Relaxed point defects in Zr2SiCr2O12 (C2/c)

Each is one defect in a periodic cell, named by the atoms that it adds and removes. Nearby atoms may have rearranged, and its site needn't be the most stable one. Unless it was free, the lattice is the bulk crystal's, which may come from another functional.

One interstitial Cu atom (Cr8CuO48Si4Zr8, net moment 1 μB), relaxed in r2SCAN with the lattice free:
69
Lattice="0.0538 -9.1426 -0.0726 -7.9955 -4.5243 -0.0369 10.6901 -0.1854 -15.6799" pbc="T T T"
Zr 3.993 -11.827 -15.169
O 9.093 -9.906 -15.16
O 2.97 -7.509 -14.982
O 8.131 -3.515 -14.914
O 3.749 -9.909 -14.116
O 2.674 -12.665 -14.014
O 5.68 -2.985 -13.953
Si 9.349 -9.064 -13.802
Cr 3.589 -8.34 -13.714
Cr 7.101 -3.794 -13.694
O 6.813 -5.398 -13.612
O 8.054 -8.144 -13.476
O 5.073 -7.734 -13.309
O 1.524 -5.485 -12.543
O 2.598 -8.207 -12.432
Zr 6.838 -7.167 -12.329
O 7.756 -3.286 -12.281
O 0.468 -10.634 -11.455
Zr 1.323 -6.845 -11.176
O 5.505 -5.776 -11.141
O 6.78 -8.361 -10.768
O 3.045 -6.229 -10.166
Cr 1.063 -10.259 -9.976
O 0.027 -5.968 -10.013
O 1.312 -8.645 -9.907
Cr 4.565 -5.679 -9.819
O 2.481 -11.069 -9.744
Si -1.2 -4.964 -9.679
O 5.398 -1.245 -9.652
O 4.504 -4.138 -9.293
O -0.01 -10.703 -8.84
O 5.203 -6.654 -8.667
Zr 4.135 -2.104 -8.419
O -0.902 -4.395 -8.145
O 3.735 -9.683 -7.406
Zr -1.269 -11.677 -7.274
O -2.197 -7.021 -7.2
O 2.894 -3.375 -7.099
Cu -0.503 -5.836 -6.885
O -1.582 -9.712 -6.563
O -2.597 -12.564 -6.16
O 0.386 -2.701 -6.146
Si 4.004 -8.874 -6.026
Cr -1.798 -8.189 -5.956
O 1.212 -5.237 -6.007
Cr 1.79 -3.63 -5.913
O 2.783 -7.851 -5.73
O -0.254 -7.366 -5.7
O -3.922 -5.333 -4.784
O -2.774 -8.032 -4.67
Zr 1.459 -7.01 -4.582
O 2.375 -3.291 -4.402
O -5.04 -10.545 -3.462
Zr -4.115 -6.707 -3.423
O 1.187 -8.43 -3.285
O 0.124 -5.682 -3.312
O -2.336 -6.198 -2.398
O -5.382 -5.788 -2.273
O -4.046 -8.489 -2.11
Cr -4.369 -10.079 -2.037
Cr -0.867 -5.551 -2.032
Si -6.655 -4.829 -1.999
O -2.968 -10.93 -1.805
O 0.009 -1.21 -1.772
O -1.051 -3.978 -1.64
O -5.397 -10.354 -0.812
O -0.23 -6.355 -0.753
O -6.401 -3.96 -0.653
Zr -1.276 -2.069 -0.603
